Relaxed crystal structures

ThCuPO (P4/nmm), relaxed in HSE06:
{"group": "P4/nmm", "origin": 2, "cell": {"a": 3.888, "c": 8.3}, "sites": [["Th", "2c", 0.25, 0.25, 0.1653], ["Cu", "2b", 0.75, 0.25, 0.5], ["P", "2c", 0.25, 0.25, 0.6726], ["O", "2a", 0.75, 0.25, 0]]}

CuAlSn2P4 (I-4), relaxed in HSE06:
{"group": "I-4", "cell": {"a": 5.602, "c": 11.248}, "sites": [["Cu", "2a", 0, 0, 0], ["Al", "2c", 0, 0.5, 0.25], ["Sn", "2b", 0, 0, 0.5], ["Sn", "2d", 0, 0.5, 0.75], ["P", "8g", 0.2233, 0.2451, 0.1219]]}

CuAlSn2P4 (I-42m), relaxed in HSE06:
{"group": "I-42m", "cell": {"a": 5.623, "c": 11.155}, "sites": [["Cu", "2a", 0, 0, 0], ["Al", "2b", 0, 0, 0.5], ["Sn", "4d", 0, 0.5, 0.25], ["P", "8i", 0.2452, 0.2452, 0.1114]]}

CuTlSi2P4 (I-4), relaxed in HSE06:
{"group": "I-4", "cell": {"a": 5.489, "c": 10.533}, "sites": [["Cu", "2a", 0, 0, 0], ["Tl", "2c", 0, 0.5, 0.25], ["Si", "2b", 0, 0, 0.5], ["Si", "2d", 0, 0.5, 0.75], ["P", "8g", 0.2791, 0.2286, 0.1142]]}

CuAlSn2As4 (I-4), relaxed in HSE06:
{"group": "I-4", "cell": {"a": 5.828, "c": 11.715}, "sites": [["Cu", "2a", 0, 0, 0], ["Al", "2c", 0, 0.5, 0.25], ["Sn", "2b", 0, 0, 0.5], ["Sn", "2d", 0, 0.5, 0.75], ["As", "8g", 0.2224, 0.2447, 0.1217]]}

CuAlSi2As4 (I-42m), relaxed in HSE06:
{"group": "I-42m", "cell": {"a": 5.479, "c": 11.271}, "sites": [["Cu", "2a", 0, 0, 0], ["Al", "2b", 0, 0, 0.5], ["Si", "4d", 0, 0.5, 0.25], ["As", "8i", 0.2435, 0.2435, 0.1254]]}

CuAlSi2As4 (Pc), relaxed in HSE06:
{"group": "Pn", "cell": {"a": 7.84, "b": 6.712, "c": 6.441, "beta": 90.07}, "sites": [["Cu", "2a", 0.75, 0.1613, 0], ["Al", "2a", -0.0019, 0.3385, 0.4954], ["Si", "2a", 0.2483, 0.1774, -0.0057], ["Si", "2a", 0.0011, 0.6705, -0.0048], ["As", "2a", -0.0024, 0.3368, 0.8799], ["As", "2a", 0.256, 0.1699, 0.3638], ["As", "2a", 0.743, 0.1548, 0.3698], ["As", "2a", 0.0006, 0.6814, 0.3649]]}

CuSi4P3 (R3m), relaxed in HSE06:
{"group": "R3m", "cell": {"a": 7.456, "c": 9.154}, "sites": [["Cu", "3a", 0, 0, 0], ["Si", "9b", 0.4981, 0.5019, 0.0099], ["Si", "3a", 0, 0, 0.2438], ["P", "9b", 0.5016, 0.4984, 0.263]]}
